Relaxed surfaces of Mn2Al8C5 (R-3m)

Miller indices refer to the conventional cell with roughly a = 3.3 Å, c = 61.7 Å. A slab's termination, or an adsorbate's site, needn't be the most stable one. Unless it was free, the lattice is the bulk crystal's, which may come from another functional.

A (0001) slab (16 Al, 10 C and 4 Mn atoms), relaxed in r2SCAN with the first 14 atoms held:
30
Lattice="3.3326 0 0 0 5.7523 0 0 0 33.0377" pbc="T T F"
Al 1.666 0.772 11.384
Al 0 3.648 11.384
C 1.666 0.769 13.299
C 0 3.646 13.299
Al 1.666 2.69 13.638
Al 0 5.566 13.638
Al 1.666 0.768 15.473
Al 0 3.644 15.473
C 1.666 2.688 15.801
C 0 5.564 15.801
Al 1.666 2.68 17.734
Al 0 5.556 17.734
Mn 0 1.763 19.695
Mn 1.666 4.639 19.695
Al 1.666 2.685 7.228
Al 0 5.561 7.228
C 0 1.729 7.452
C 1.666 4.605 7.452
Al 0 1.727 9.39
Al 1.666 4.603 9.39
C 1.666 2.688 10.392
C 0 5.564 10.392
Mn 1.666 2.516 21.678
Mn 0 5.392 21.678
Al 0 1.612 23.647
Al 1.666 4.488 23.647
C 0 1.604 25.606
C 1.666 4.481 25.606
Al 1.666 0.649 25.811
Al 0 3.525 25.811

A (01-12) slab (64 Al, 40 C and 16 Mn atoms, net moment 1 μB), relaxed in r2SCAN with the first 46 atoms held:
120
Lattice="6.648 0 0 -0.103 20.6883 0 0 0 25.7614" pbc="T T F"
C 1.593 9.791 11.014
C 4.917 9.791 11.014
Al 1.595 13.025 11.327
Al 4.919 13.025 11.327
Al 3.254 4.638 11.484
Al 6.578 4.638 11.484
C 1.594 15.178 11.534
C 4.918 15.178 11.534
C 3.253 6.802 11.692
C 6.577 6.802 11.692
Al 1.586 17.103 11.715
Al 4.91 17.103 11.715
Al 3.251 8.708 11.874
Al 6.575 8.708 11.874
Mn 1.558 0.345 12.017
Mn 4.882 0.345 12.017
Mn -0.042 18.96 12.881
Mn 3.282 18.96 12.881
Al 1.589 10.597 13.024
Al 4.913 10.597 13.024
Al 3.253 2.202 13.183
Al 6.577 2.202 13.183
C 1.587 12.503 13.206
C 4.911 12.503 13.206
C 3.246 4.127 13.364
C 6.57 4.127 13.364
Al 1.586 14.667 13.414
Al 4.91 14.667 13.414
Al 3.245 6.28 13.571
Al 6.569 6.28 13.571
C 3.246 9.514 13.884
C 6.57 9.514 13.884
Al 3.248 12.748 14.197
Al 6.572 12.748 14.197
Al 1.583 4.361 14.354
Al 4.907 4.361 14.354
C 3.247 14.901 14.404
C 6.571 14.901 14.404
C 1.582 6.525 14.562
C 4.906 6.525 14.562
Al -0.084 16.826 14.585
Al 3.24 16.826 14.585
Al 1.58 8.431 14.745
Al 4.904 8.431 14.745
Mn 3.211 0.068 14.888
Mn 6.535 0.068 14.888
C 1.583 13.057 7.444
C 4.92 13.06 7.447
Al 1.614 11.163 7.501
Al 4.888 11.165 7.497
C 3.245 4.495 7.645
C 6.569 4.51 7.627
Al 0.007 2.584 7.687
Al 3.206 2.56 7.804
Al 1.546 14.992 7.754
Al 4.957 14.996 7.76
Al 3.256 6.448 7.871
Al 6.557 6.457 7.869
Mn 1.526 0.473 8.02
C 3.25 10.172 8.256
C 6.576 10.205 8.259
Al 6.576 13.017 8.428
Al 3.251 13.177 8.422
C 3.249 15.503 8.526
C -0.07 15.684 8.546
Al 1.581 4.647 8.604
Al 4.912 4.588 8.596
C 1.583 7.055 8.645
C 4.907 7.083 8.646
Al 1.587 8.988 8.911
Al 4.914 9.003 8.915
Al 3.235 17.373 9.067
Al -0.054 17.564 9.222
Mn 6.361 0.45 9.724
Mn 3.507 0.701 9.745
Mn 1.855 19.295 10.134
Al 3.252 10.871 10.199
Al 6.58 10.861 10.218
C 3.256 12.806 10.347
Mn 4.683 19.133 10.309
Al 1.568 2.433 10.378
C 6.58 12.803 10.355
Al 5.015 2.536 10.493
C 1.59 4.39 10.528
C 4.923 4.446 10.531
Al -0.07 14.934 10.479
Al 3.257 14.91 10.513
Al 1.589 6.529 10.637
Al 4.918 6.536 10.629
Mn 1.581 18.736 14.845
Mn 4.845 18.714 14.936
Al 1.57 1.882 15.804
Al 4.918 1.924 15.839
Al 3.247 10.281 15.957
Al 6.561 10.294 15.961
C 3.241 12.184 16.177
C 6.556 12.209 16.187
Al 6.566 14.55 16.323
C 1.584 3.762 16.356
C 4.91 3.807 16.354
Al 3.221 14.643 16.353
Al 4.908 6.139 16.473
Al 1.584 6.167 16.476
C 1.58 9.124 16.661
C 4.907 9.126 16.66
Mn 0.094 18.493 16.817
Mn 2.988 18.371 16.889
Al 1.587 12.705 16.992
Al 4.882 12.759 16.991
Mn 4.742 20.232 16.964
Al 3.239 4.32 17.172
Al 6.577 4.323 17.174
C 4.899 14.679 17.298
Al 3.249 8.134 17.406
Al 6.565 8.135 17.401
C 1.565 14.602 17.358
Al 5.006 16.598 17.432
C 3.245 6.246 17.469
C 6.571 6.247 17.469
Al 1.386 16.446 17.68

A (10-11) slab (32 Al, 20 C and 8 Mn atoms, net moment 0.2 μB), relaxed in r2SCAN with the first 24 atoms held:
60
Lattice="3.3326 0 0 -1.6663 20.6214 0 0 0 25.3423" pbc="T T F"
Mn 0 1.196 10.801
C 1.666 15.942 10.95
Al 1.666 17.873 10.857
Al 1.666 13.782 11.062
C 1.666 10.538 11.235
Al 1.666 7.293 11.408
C 1.666 5.133 11.52
Al 1.666 3.202 11.613
Mn 0 19.879 11.669
Al 0 9.594 12.247
C 0 7.682 12.345
Al 0 5.511 12.458
Al 1.666 15.716 12.884
C 1.666 13.544 12.998
Al 1.666 11.632 13.096
Mn 1.666 1.347 13.673
Al 0 18.024 13.729
C 0 16.093 13.822
Al 0 13.933 13.934
C 0 10.689 14.107
Al 0 7.444 14.28
C 0 5.284 14.393
Al 0 3.353 14.486
Mn 1.666 20.03 14.541
C 1.666 13.272 7.222
Al 1.666 15.231 7.243
Al 1.666 11.41 7.564
C 0 15.916 7.937
Al 0 13.465 8.182
Al 0 17.859 8.289
Al 0 3.141 8.453
C 0 10.557 8.456
C 0 5.027 8.573
Al 0 6.951 8.646
Mn 1.666 1.156 8.949
Mn 1.666 19.726 9.098
Al 1.666 9.501 9.311
C 1.666 7.584 9.373
Al 1.666 5.184 9.551
Al 0 15.546 9.973
C 0 13.431 10.135
Al 0 11.504 10.28
Al 1.666 9.723 15.063
C 1.666 7.796 15.208
Al 1.666 5.681 15.369
Al 0 16.043 15.791
Al 0 11.726 16.032
C 0 13.642 15.969
Mn 0 1.5 16.244
Mn 0 20.071 16.393
Al 1.666 14.276 16.696
C 1.666 16.199 16.769
C 1.666 10.669 16.886
Al 1.666 18.086 16.89
Al 1.666 3.367 17.054
Al 1.666 7.761 17.161
C 1.666 5.31 17.405
Al 0 9.817 17.779
Al 0 5.996 18.1
C 0 7.955 18.12

A (10-14) slab (64 Al, 40 C and 16 Mn atoms), relaxed in r2SCAN with the first 40 atoms held:
120
Lattice="6.648 0 0 3.2036 20.9372 0 0 0 26.518" pbc="T T F"
Mn 4.97 18.756 11.122
Mn 8.294 18.756 11.122
Al 3.283 12.623 11.255
Al 6.607 12.623 11.255
C 3.281 9.427 11.841
C 6.605 9.427 11.841
Al 3.279 6.231 12.427
Al 6.603 6.231 12.427
Mn 1.593 0.097 12.56
Mn 4.917 0.097 12.56
C 3.28 4.104 12.818
C 6.604 4.104 12.818
Al 3.274 14.774 12.812
Al 6.598 14.774 12.812
Al 1.615 8.622 12.965
Al 4.939 8.622 12.965
Al 3.288 2.203 13.172
Al 6.612 2.203 13.172
C 3.275 12.636 13.206
C 6.599 12.636 13.206
C 1.617 6.738 13.312
C 4.941 6.738 13.312
Al 4.928 17.172 13.346
Al 8.252 17.172 13.346
Al 3.277 10.753 13.553
Al 6.601 10.753 13.553
Al 1.618 4.6 13.706
Al 4.942 4.6 13.706
C 4.935 15.271 13.7
C 8.259 15.271 13.7
Mn 3.299 19.277 13.958
Mn 6.623 19.277 13.958
Al 4.936 13.144 14.091
Al 8.26 13.144 14.091
C 1.61 9.948 14.677
C 4.934 9.948 14.677
Al 1.609 6.752 15.263
Al 4.933 6.752 15.263
Mn 3.246 0.618 15.396
Mn 6.57 0.618 15.396
Al 3.309 13.642 7.308
Al 6.633 13.642 7.308
C 3.304 11.678 7.506
C 6.628 11.678 7.506
C 4.973 14.438 7.889
C 8.297 14.438 7.889
Al 3.299 9.861 8.072
Al 6.623 9.861 8.072
Al 5.043 16.422 8.082
Al 8.367 16.422 8.082
Al 4.966 11.949 8.44
Al 8.29 11.949 8.44
Mn 3.441 18.459 8.833
Mn 6.765 18.459 8.833
C 1.632 9.126 9.065
C 4.956 9.126 9.065
Al 1.63 5.571 9.745
Al 4.954 5.571 9.745
Al 1.625 1.776 9.942
Al 4.949 1.776 9.942
C 1.633 3.657 9.905
C 4.957 3.657 9.905
Al 4.944 14.242 9.934
Al 8.268 14.242 9.934
Al 3.288 8.179 10.052
Al 6.612 8.179 10.052
C 3.292 6.295 10.375
C 6.616 6.295 10.375
C 4.946 12.162 10.376
C 8.27 12.162 10.376
Mn 3.202 20.714 10.395
Mn 6.526 20.714 10.395
Al 3.286 16.66 10.717
Al 6.61 16.66 10.717
Al 1.624 10.274 10.773
Al 4.948 10.274 10.773
C 3.281 14.731 10.846
C 6.605 14.731 10.846
Al 3.293 3.903 10.861
Al 6.617 3.903 10.861
C 1.611 4.644 15.672
C 4.935 4.644 15.672
Al 3.267 9.101 15.745
Al 6.591 9.101 15.745
Al 4.923 15.472 15.657
Al 8.247 15.472 15.657
Al 1.605 2.714 15.801
Al 4.929 2.714 15.801
C 3.27 7.213 16.142
C 6.594 7.213 16.142
C 4.924 13.079 16.143
C 8.248 13.079 16.143
Mn 4.893 19.598 16.123
Mn 8.217 19.598 16.123
Al 4.928 11.195 16.466
Al 8.252 11.195 16.466
Al 3.271 5.133 16.584
Al 6.595 5.133 16.584
C 3.259 15.717 16.613
C 6.583 15.717 16.613
Al 3.266 17.599 16.576
Al 6.59 17.599 16.576
Al 3.262 13.804 16.773
Al 6.586 13.804 16.773
C 3.26 10.249 17.453
C 6.584 10.249 17.453
Mn 1.451 0.915 17.685
Mn 4.775 0.915 17.685
Al 3.25 7.426 18.078
Al 6.574 7.426 18.078
Al 3.173 2.953 18.436
Al 6.497 2.953 18.436
Al 1.592 9.513 18.446
Al 4.916 9.513 18.446
C 3.243 4.936 18.629
C 6.567 4.936 18.629
C 1.588 7.697 19.012
C 4.912 7.697 19.012
Al 1.582 5.733 19.21
Al 4.906 5.733 19.21
